Relaxed structures from a DFT study of cyclo[CH2CH2CHCHCH] adsorbed on Sc/Si-terminated ScSi(010) (axes c < a < b)

They can include metastable forms and reference structures, such as a clean host or a free molecule. Learned potentials proposed many of the starting structures, and made any amorphous part.

A slab (C5H7Sc32Si32), relaxed in rev-vdW-DF2 with the first 32 atoms held:
76
Lattice="10.8048 0 0 -0.896 10.7675 0 0 0 25" pbc="T T F"
Sc 0.619 0.673 6
Sc 6.022 0.673 6
Sc 3.096 3.365 6
Sc 8.499 3.365 6
Sc 0.171 6.057 6
Sc 5.574 6.057 6
Sc 2.648 8.749 6
Sc 8.051 8.749 6
Si 3.321 0.673 6.562
Si 8.723 0.673 6.562
Si 0.395 3.365 6.562
Si 5.798 3.365 6.562
Si 2.873 6.057 6.562
Si 8.275 6.057 6.562
Si -0.053 8.749 6.562
Si 5.35 8.749 6.562
Si 4.559 2.019 8.182
Si 9.961 2.019 8.182
Si 1.634 4.711 8.182
Si 7.036 4.711 8.182
Si 4.111 7.403 8.182
Si 9.514 7.403 8.182
Si 1.186 10.095 8.182
Si 6.588 10.095 8.182
Sc 1.858 2.019 8.744
Sc 7.26 2.019 8.744
Sc 4.335 4.711 8.744
Sc 9.738 4.711 8.744
Sc 1.41 7.403 8.744
Sc 6.812 7.403 8.744
Sc 3.887 10.095 8.744
Sc 9.289 10.095 8.744
Sc 4.559 2.018 10.938
Sc 9.962 2.022 10.937
Sc 7.049 4.696 10.924
Sc 9.513 7.402 10.935
Sc 1.176 10.11 10.925
Sc 1.641 4.724 10.952
Sc 4.114 7.409 10.955
Sc 6.576 10.081 10.955
Si 1.858 2.037 11.503
Si 7.257 1.996 11.506
Si 4.337 4.711 11.49
Si 9.752 4.713 11.5
Si 1.409 7.41 11.492
Si 6.816 7.401 11.502
Si 3.889 10.099 11.501
Si 9.272 10.093 11.499
Si 5.619 6.005 13.069
Si 2.598 8.797 13.07
Si 6.013 0.639 13.173
Si 0.605 0.685 13.159
Si 3.104 3.404 13.177
Si 8.511 3.352 13.162
Si 0.203 6.069 13.176
Si 8.024 8.742 13.156
Sc 3.308 0.692 13.565
Sc 8.71 0.658 13.593
Sc 5.811 3.345 13.566
Sc 0.404 3.378 13.59
Sc 8.295 6.043 13.564
Sc -0.069 8.762 13.564
Sc 2.972 6.177 13.703
Sc 5.242 8.611 13.826
H 6.736 7.477 15.546
C 3.841 7.349 15.752
H 2.798 7.008 15.941
H 3.288 9.514 16.005
H 5.265 5.662 16.069
C 4.064 8.75 16.064
C 5.385 8.993 16.369
C 4.964 6.625 16.514
C 6.11 7.662 16.462
H 5.813 9.956 16.64
H 6.816 7.604 17.303
H 4.668 6.44 17.565

A slab (C5H7Sc32Si32), relaxed in rev-vdW-DF2 with the first 32 atoms held:
76
Lattice="10.8048 0 0 -0.896 10.7675 0 0 0 25" pbc="T T F"
Sc 0.619 0.673 6
Sc 6.022 0.673 6
Sc 3.096 3.365 6
Sc 8.499 3.365 6
Sc 0.171 6.057 6
Sc 5.574 6.057 6
Sc 2.648 8.749 6
Sc 8.051 8.749 6
Si 3.321 0.673 6.562
Si 8.723 0.673 6.562
Si 0.395 3.365 6.562
Si 5.798 3.365 6.562
Si 2.873 6.057 6.562
Si 8.275 6.057 6.562
Si -0.053 8.749 6.562
Si 5.35 8.749 6.562
Si 4.559 2.019 8.182
Si 9.961 2.019 8.182
Si 1.634 4.711 8.182
Si 7.036 4.711 8.182
Si 4.111 7.403 8.182
Si 9.514 7.403 8.182
Si 1.186 10.095 8.182
Si 6.588 10.095 8.182
Sc 1.858 2.019 8.744
Sc 7.26 2.019 8.744
Sc 4.335 4.711 8.744
Sc 9.738 4.711 8.744
Sc 1.41 7.403 8.744
Sc 6.812 7.403 8.744
Sc 3.887 10.095 8.744
Sc 9.289 10.095 8.744
Sc 4.556 2.022 10.939
Sc 9.963 2.017 10.939
Sc 1.637 4.708 10.926
Sc 7.032 4.713 10.945
Sc 4.114 7.402 10.939
Sc 9.511 7.405 10.938
Sc 1.183 10.099 10.945
Sc 6.586 10.097 10.932
Si 1.854 2.015 11.503
Si 7.261 2.026 11.494
Si 4.338 4.715 11.503
Si 9.732 4.712 11.494
Si 1.409 7.408 11.494
Si 6.814 7.399 11.507
Si 3.88 10.093 11.494
Si 9.293 10.093 11.507
Si 0.187 6.042 13.068
Si 8.033 8.765 13.107
Si 0.615 0.663 13.172
Si 6.016 0.678 13.156
Si 3.097 3.365 13.163
Si 8.5 3.375 13.153
Si 5.583 6.062 13.172
Si 2.638 8.746 13.153
Sc 3.318 0.67 13.582
Sc 8.712 0.682 13.568
Sc 0.397 3.368 13.579
Sc 5.8 3.368 13.582
Sc 2.869 6.055 13.579
Sc 5.339 8.758 13.568
Sc 8.322 6.083 13.736
Sc -0.075 8.699 13.737
H -0.246 4.846 15.842
H 1.34 6.566 15.843
C 8.928 6.333 16.091
C 9.167 7.721 16.072
C -0.273 8.071 16.092
H 8.364 8.461 16.053
C 10.241 5.665 16.521
H 7.967 5.957 16.466
C 0.498 6.817 16.522
H 0.023 9.06 16.468
H 10.143 5.208 17.521
H 0.945 6.951 17.522

A slab (C5H7Sc32Si32), relaxed in rev-vdW-DF2 with the first 32 atoms held:
76
Lattice="10.8048 0 0 -0.896 10.7675 0 0 0 25" pbc="T T F"
Sc 0.619 0.673 6
Sc 6.022 0.673 6
Sc 3.096 3.365 6
Sc 8.499 3.365 6
Sc 0.171 6.057 6
Sc 5.574 6.057 6
Sc 2.648 8.749 6
Sc 8.051 8.749 6
Si 3.321 0.673 6.562
Si 8.723 0.673 6.562
Si 0.395 3.365 6.562
Si 5.798 3.365 6.562
Si 2.873 6.057 6.562
Si 8.275 6.057 6.562
Si -0.053 8.749 6.562
Si 5.35 8.749 6.562
Si 4.559 2.019 8.182
Si 9.961 2.019 8.182
Si 1.634 4.711 8.182
Si 7.036 4.711 8.182
Si 4.111 7.403 8.182
Si 9.514 7.403 8.182
Si 1.186 10.095 8.182
Si 6.588 10.095 8.182
Sc 1.858 2.019 8.744
Sc 7.26 2.019 8.744
Sc 4.335 4.711 8.744
Sc 9.738 4.711 8.744
Sc 1.41 7.403 8.744
Sc 6.812 7.403 8.744
Sc 3.887 10.095 8.744
Sc 9.289 10.095 8.744
Sc 4.563 2.038 10.944
Sc 1.645 4.685 10.911
Sc 9.488 7.41 10.911
Sc 6.607 10.1 10.944
Sc 9.982 1.997 10.954
Sc 7.014 4.729 10.954
Sc 4.114 7.398 10.96
Sc 1.182 10.097 10.96
Si 9.696 4.665 11.401
Si 1.86 2.01 11.546
Si 7.278 2.037 11.499
Si 4.331 4.734 11.546
Si 1.428 7.422 11.455
Si 6.804 7.403 11.546
Si 3.888 10.095 11.493
Si 9.313 10.091 11.546
Si 0.119 5.999 12.82
Si 3.13 3.36 13.149
Si 2.662 8.763 13.132
Si 8.043 8.781 13.148
Si 0.635 0.654 13.229
Si 6.031 0.683 13.162
Si 8.535 3.403 13.151
Si 5.554 6.071 13.229
Sc 3.342 0.664 13.597
Sc 8.72 0.713 13.595
Sc 5.838 3.365 13.595
Sc 5.34 8.769 13.597
Sc 0.48 3.541 13.72
Sc 8.445 6.154 13.721
Sc 2.568 6.035 13.79
Sc -0.049 8.442 13.791
C 1.161 5.324 15.513
C 0.866 6.813 15.454
C 10.16 6.974 15.513
H 10.346 3.691 15.645
H 8.689 5.202 15.62
C -0.067 4.641 16.128
H 2.075 5.09 16.1
C 9.589 5.686 16.119
H 9.845 7.858 16.107
H 1.417 7.416 16.2
H 9.208 5.861 17.14
H 0.142 4.296 17.155

A slab (C5H7Sc32Si32), relaxed in rev-vdW-DF2 with the first 32 atoms held:
76
Lattice="10.8048 0 0 -0.896 10.7675 0 0 0 25" pbc="T T F"
Sc 0.619 0.673 6
Sc 6.022 0.673 6
Sc 3.096 3.365 6
Sc 8.499 3.365 6
Sc 0.171 6.057 6
Sc 5.574 6.057 6
Sc 2.648 8.749 6
Sc 8.051 8.749 6
Si 3.321 0.673 6.562
Si 8.723 0.673 6.562
Si 0.395 3.365 6.562
Si 5.798 3.365 6.562
Si 2.873 6.057 6.562
Si 8.275 6.057 6.562
Si -0.053 8.749 6.562
Si 5.35 8.749 6.562
Si 4.559 2.019 8.182
Si 9.961 2.019 8.182
Si 1.634 4.711 8.182
Si 7.036 4.711 8.182
Si 4.111 7.403 8.182
Si 9.514 7.403 8.182
Si 1.186 10.095 8.182
Si 6.588 10.095 8.182
Sc 1.858 2.019 8.744
Sc 7.26 2.019 8.744
Sc 4.335 4.711 8.744
Sc 9.738 4.711 8.744
Sc 1.41 7.403 8.744
Sc 6.812 7.403 8.744
Sc 3.887 10.095 8.744
Sc 9.289 10.095 8.744
Sc 4.541 2.02 10.942
Sc 9.959 2.012 10.929
Sc 1.635 4.712 10.944
Sc 7.03 4.708 10.929
Sc 4.127 7.406 10.94
Sc 9.515 7.404 10.944
Sc 1.188 10.11 10.94
Sc 6.591 10.076 10.942
Si 1.845 2.032 11.525
Si 7.249 2.006 11.458
Si 4.334 4.711 11.508
Si 9.738 4.711 11.505
Si 1.416 7.409 11.473
Si 6.827 7.391 11.525
Si 3.891 10.098 11.494
Si 9.29 10.093 11.508
Si 8.473 3.338 13.033
Si 0.192 6.078 13.107
Si 0.616 0.684 13.163
Si 6.028 0.679 13.153
Si 3.08 3.373 13.181
Si 5.586 6.055 13.164
Si 8.06 8.733 13.182
Si 2.652 8.752 13.152
Sc 3.329 0.672 13.579
Sc 8.721 0.685 13.584
Sc 5.81 3.364 13.584
Sc 2.88 6.069 13.57
Sc -0.041 8.756 13.57
Sc 5.349 8.757 13.579
Sc 0.316 3.393 13.738
Sc 8.311 5.98 13.739
H 8.714 1.908 15.76
H 7.018 3.485 15.772
C 10.252 3.51 16.021
C 9.905 4.879 16.011
C 8.513 5.13 16.022
H -0.157 5.679 16.033
C 8.989 2.748 16.438
H 0.418 3.212 16.447
C 7.843 3.817 16.442
H 8.15 6.077 16.448
H 9.109 2.286 17.432
H 7.384 3.905 17.441
